Relaxed structures: F-43m TiPtGe(100) on Pm-3m BaZrO3(100)

2 cells of TiPtGe(100) on 2 of BaZrO3(100), with [001] along [011]; the film is strained by −0.1% and −0.1% in the plane and +0.2% along its normal. The learned potential PET-MAD placed the film on the substrate, for up to three pairs of terminations. DFT then relaxed up to 6 Å on each side of the interface, with the rest of the substrate held and the rest of the film rigid, and the same atoms of each slab alone.

The interface (10 Ba, 16 Ge, 30 O, 16 Pt, 16 Ti and 10 Zr atoms), relaxed in r2SCAN+rVV10:
98
Lattice="4.1947 4.1947 0 -4.1947 4.1947 0 0 0 57.6" pbc="T T F"
O 0.002 2.095 7.158
O -2.094 4.192 7.16
O 2.101 4.192 7.16
Zr -2.099 6.288 7.186
O 0.002 6.289 7.158
Zr 2.095 6.288 7.186
Ba -0.002 4.192 9.093
Ba 4.193 4.192 9.093
O -2.095 2.096 9.169
O -2.095 6.29 9.169
O 0.001 2.095 11.28
Zr 2.095 2.096 11.289
O -2.094 4.194 11.281
O 2.1 4.194 11.281
O 0.001 6.289 11.28
Zr 2.095 6.291 11.289
Ba 0 0 13.364
O -2.097 2.097 13.364
O 2.097 2.097 13.364
Ba 0 4.195 13.364
Zr -2.097 2.097 15.461
O 0 2.097 15.461
Zr 2.097 2.097 15.461
O -2.097 4.195 15.461
O 2.097 4.195 15.461
O 0 6.292 15.461
Ba 0 0 17.559
O -2.097 2.097 17.559
O 2.097 2.097 17.559
Ba 0 4.195 17.559
Zr -2.097 2.097 19.656
O 0 2.097 19.656
Zr 2.097 2.097 19.656
O -2.097 4.195 19.656
O 2.097 4.195 19.656
O 0 6.292 19.656
Ba 0 4.203 21.717
Ba 0 8.38 21.715
O -2.076 6.291 21.772
O 2.078 6.291 21.77
Zr -2.074 2.096 23.842
O 0.001 2.092 23.77
Zr 2.077 2.096 23.846
O -2.093 4.193 23.862
O 2.097 4.193 23.862
O 0.001 6.291 23.869
Ba 0.003 4.261 25.722
Ba 0.003 8.321 25.711
O -1.956 2.092 26.048
O 1.955 2.093 26.059
Ti -1.845 2.092 27.997
Ti 1.841 2.094 28.015
Ge -0.02 0.375 28.736
Ge -0.02 3.749 28.752
Pt 0.02 6.243 28.946
Pt -2.112 4.232 30.078
Pt 2.07 4.231 30.08
Ti -0.021 0.023 31.541
Ge -2.115 2.13 31.508
Ge 2.075 2.13 31.505
Ti -0.021 4.228 31.549
Pt -0.02 2.125 33.015
Pt -0.02 6.319 33.015
Ge -0.02 0.027 34.502
Ti -2.117 2.125 34.502
Ti 2.077 2.125 34.502
Ge -0.02 4.222 34.502
Pt -2.117 4.222 35.988
Pt 2.077 4.222 35.988
Ti -0.02 0.027 37.475
Ge -2.117 2.125 37.475
Ge 2.077 2.125 37.475
Ti -0.02 4.222 37.475
Pt -0.02 2.125 38.962
Pt -0.02 6.319 38.962
Ge -0.02 0.027 40.449
Ti -2.117 2.125 40.449
Ti 2.077 2.125 40.449
Ge -0.02 4.222 40.449
Pt -2.117 4.222 41.936
Pt 2.077 4.222 41.936
Ti -0.02 0.027 43.423
Ge -2.117 2.125 43.423
Ge 2.077 2.125 43.423
Ti -0.02 4.222 43.423
Pt -0.02 2.125 44.91
Pt -0.02 6.319 44.91
Ge -0.018 0.027 46.371
Ti -2.121 2.127 46.402
Ti 2.085 2.128 46.399
Ge -0.018 4.221 46.371
Pt -2.118 4.226 47.844
Pt 2.077 4.225 47.843
Ti -0.018 4.422 49.315
Ti -0.018 8.221 49.317
Ge -1.99 6.323 49.406
Ge 1.956 6.323 49.412
Pt -0.017 2.13 50.411

The strained slab of F-43m TiPtGe(100) alone (16 Ge, 16 Pt and 16 Ti atoms), relaxed in r2SCAN+rVV10:
48
Lattice="4.1947 4.1947 0 -4.1947 4.1947 0 0 0 36" pbc="T T F"
Pt -0.017 6.304 6.485
Ge -0.018 0.161 7.542
Ge -0.017 4.06 7.543
Ti -1.967 2.111 7.634
Ti 1.933 2.111 7.635
Pt -2.115 4.208 9.124
Pt 2.08 4.209 9.125
Ti -0.018 0.019 10.572
Ge -2.112 2.112 10.583
Ge 2.077 2.111 10.583
Ti -0.017 4.205 10.572
Pt -0.017 2.113 12.054
Pt -0.017 6.307 12.054
Ti 2.08 2.113 13.541
Ge -0.017 4.21 13.541
Ge 4.178 4.21 13.541
Ti 2.08 6.307 13.541
Pt -2.114 4.21 15.028
Pt 2.08 4.21 15.028
Ge 2.08 2.113 16.515
Ti -0.017 4.21 16.515
Ti 4.178 4.21 16.515
Ge 2.08 6.307 16.515
Pt -0.017 2.113 18.002
Pt -0.017 6.307 18.002
Ti 2.08 2.113 19.488
Ge -0.017 4.21 19.488
Ge 4.178 4.21 19.488
Ti 2.08 6.307 19.488
Pt -2.114 4.21 20.975
Pt 2.08 4.21 20.975
Ge 2.08 2.113 22.462
Ti -0.017 4.21 22.462
Ti 4.178 4.21 22.462
Ge 2.08 6.307 22.462
Pt -0.017 2.113 23.949
Pt -0.017 6.307 23.949
Ge -0.015 0.014 25.411
Ti 2.088 2.116 25.439
Ge -0.015 4.209 25.41
Ti 2.077 6.31 25.442
Pt -2.115 4.213 26.884
Pt 2.08 4.213 26.883
Ti -0.015 4.41 28.354
Ge -1.987 6.311 28.446
Ti -0.015 8.209 28.357
Ge 1.959 6.311 28.451
Pt -0.015 2.118 29.45

The interface (10 Ba, 16 Ge, 30 O, 16 Pt, 16 Ti and 10 Zr atoms), relaxed in r2SCAN+rVV10:
98
Lattice="4.1947 4.1947 0 -4.1947 4.1947 0 0 0 57.6" pbc="T T F"
O 2.089 2.092 7.035
O 2.089 6.287 7.035
Ba -4.188 4.197 7.185
Ba 0.007 4.197 7.185
Zr -2.097 2.097 9.076
O -0.001 2.091 9.102
O -2.1 4.192 9.102
O 2.095 4.192 9.102
Zr -2.097 6.291 9.076
O -0.001 6.285 9.102
Ba -4.195 4.194 11.25
Ba 0 4.194 11.25
O -2.098 6.291 11.227
O 2.097 6.29 11.227
Zr -2.097 2.097 13.316
O 0 2.097 13.316
Zr 2.097 2.097 13.316
O -2.097 4.195 13.316
O 2.097 4.195 13.316
O 0 6.292 13.316
Ba 0 0 15.414
O -2.097 2.097 15.414
O 2.097 2.097 15.414
Ba 0 4.195 15.414
Zr -2.097 2.097 17.511
O 0 2.097 17.511
Zr 2.097 2.097 17.511
O -2.097 4.195 17.511
O 2.097 4.195 17.511
O 0 6.292 17.511
Ba 0 0 19.609
O -2.097 2.097 19.609
O 2.097 2.097 19.609
Ba 0 4.195 19.609
O 2.128 4.195 21.564
O -0.007 2.132 21.686
Zr 2.091 2.126 21.698
O -0.007 6.259 21.686
Zr 2.091 6.265 21.698
O -2.121 4.195 21.813
O 2.056 2.375 23.807
Ba -4.162 4.196 23.752
Ba -0.043 4.196 23.785
O 2.056 6.017 23.808
O -2.06 4.197 25.481
O -0.074 1.874 25.685
O -0.075 6.52 25.685
Zr 2.039 2.165 25.857
Zr 2.039 6.228 25.857
O 1.474 4.197 26.453
Pt -1.479 4.197 27.523
Ti 1.12 4.198 28.455
Ge -1.32 2.039 28.809
Ti -3.532 4.198 28.8
Ge -1.32 6.356 28.809
Pt 0.771 2.099 30.247
Pt 0.771 6.297 30.247
Ti -1.342 2.097 31.724
Ge -3.45 4.198 31.727
Ge 0.75 4.198 31.675
Ti -1.342 6.299 31.724
Pt -1.351 4.198 33.194
Pt 2.844 4.198 33.194
Ge -1.351 2.101 34.681
Ti -3.448 4.198 34.681
Ti 0.747 4.198 34.681
Ge -1.351 6.295 34.681
Pt 0.747 2.101 36.168
Pt 0.747 6.296 36.168
Ti -1.351 2.101 37.655
Ge -3.448 4.198 37.655
Ge 0.747 4.198 37.655
Ti -1.351 6.295 37.655
Pt -1.351 4.198 39.142
Pt 2.844 4.198 39.142
Ge -1.351 2.101 40.629
Ti -3.448 4.198 40.629
Ti 0.747 4.198 40.629
Ge -1.351 6.295 40.629
Pt 0.747 2.101 42.116
Pt 0.747 6.296 42.116
Ti -1.351 2.101 43.603
Ge -3.448 4.198 43.603
Ge 0.747 4.198 43.603
Ti -1.351 6.295 43.603
Pt -1.351 4.198 45.09
Pt 2.844 4.198 45.09
Ge -1.349 2.1 46.551
Ti -3.441 4.201 46.579
Ti 0.743 4.201 46.582
Ge -1.349 6.295 46.551
Pt 0.747 2.104 48.023
Pt 0.746 6.299 48.024
Ti -1.349 2.301 49.495
Ti -1.349 6.1 49.497
Ge -3.32 4.201 49.586
Ge 0.626 4.202 49.592
Pt 2.846 4.203 50.591
